Relaxed crystal structures

CaMg2Sb2 (P-3m1), relaxed in HSE06:
{"group": "P-3m1", "cell": {"a": 4.672, "c": 7.536}, "sites": [["Ca", "1a", 0, 0, 0], ["Mg", "2d", "1/3", "2/3", 0.3682], ["Sb", "2d", "1/3", "2/3", 0.7541]]}

CaZn2Sb2 (P-3m1), relaxed in HSE06:
{"group": "P-3m1", "cell": {"a": 4.465, "c": 7.476}, "sites": [["Ca", "1a", 0, 0, 0], ["Zn", "2d", "1/3", "2/3", 0.3676], ["Sb", "2d", "1/3", "2/3", 0.7423]]}

CaZn2P2 (P-3m1), relaxed in HSE06:
{"group": "P-3m1", "cell": {"a": 4.039, "c": 6.83}, "sites": [["Ca", "1a", 0, 0, 0], ["Zn", "2d", "1/3", "2/3", 0.367], ["P", "2d", "1/3", "2/3", 0.7381]]}

CaBe2P2 (P-3m1), relaxed in HSE06:
{"group": "P-3m1", "cell": {"a": 3.735, "c": 6.599}, "sites": [["Ca", "1a", 0, 0, 0], ["Be", "2d", "1/3", "2/3", 0.3772], ["P", "2d", "1/3", "2/3", 0.7151]]}

CaAl2Si2 (P-3m1), relaxed in HSE06:
{"group": "P-3m1", "cell": {"a": 4.143, "c": 7.097}, "sites": [["Ca", "1a", 0, 0, 0], ["Al", "2d", "1/3", "2/3", 0.3704], ["Si", "2d", "1/3", "2/3", 0.7343]]}

CaAl2C2 (P-3m1), relaxed in HSE06:
{"group": "P-3m1", "cell": {"a": 3.457, "c": 6.236}, "sites": [["Ca", "1a", 0, 0, 0], ["Al", "2d", "1/3", "2/3", 0.3651], ["C", "2d", "1/3", "2/3", 0.7109]]}

CaBe2Sb2 (P-3m1), relaxed in HSE06:
{"group": "P-3m1", "cell": {"a": 4.175, "c": 7.299}, "sites": [["Ca", "1a", 0, 0, 0], ["Be", "2d", "1/3", "2/3", 0.3699], ["Sb", "2d", "1/3", "2/3", 0.7204]]}

CaBe2N2 (P-3m1), relaxed in HSE06:
{"group": "P-3m1", "cell": {"a": 3.078, "c": 5.509}, "sites": [["Ca", "1a", 0, 0, 0], ["Be", "2d", "1/3", "2/3", 0.388], ["N", "2d", "1/3", "2/3", 0.7016]]}
